Relaxed structures from a DFT study of rutile TiO2; (111) film strained 50% of the way to the lattice of RuO2

They can include metastable forms, forms that only their symmetry keeps from distorting, and reference structures, such as a clean host or a free molecule. Many lattices were held, and may come from another functional. Learned potentials proposed many of the starting structures, and made any amorphous part.

A crystal, started in the rutile structure (TiO2), relaxed in PBEsol while clamped as a (111) film:
{"group": "C2/m", "cell": {"a": 13.478, "b": 6.406, "c": 6.508, "beta": 118.74}, "sites": [["O", "4g", 0, 0.1956, 0], ["O", "4h", 0, 0.3044, 0.5], ["O", "4i", 0.1243, 0, 0.8209], ["O", "4i", 0.1245, 0.5, 0.9279], ["O", "4i", 0.125, 0.5, 0.3196], ["O", "4i", 0.1252, 0, 0.4306], ["O", "8j", 0.25, 0.3044, 0.7498], ["Ti", "2b", 0, 0.5, 0], ["Ti", "2c", 0, 0, 0.5], ["Ti", "4i", 0.125, 0, 0.1376], ["Ti", "4i", 0.125, 0.5, 0.6123], ["Ti", "4i", 0.25, 0.5, 0.2323]]}
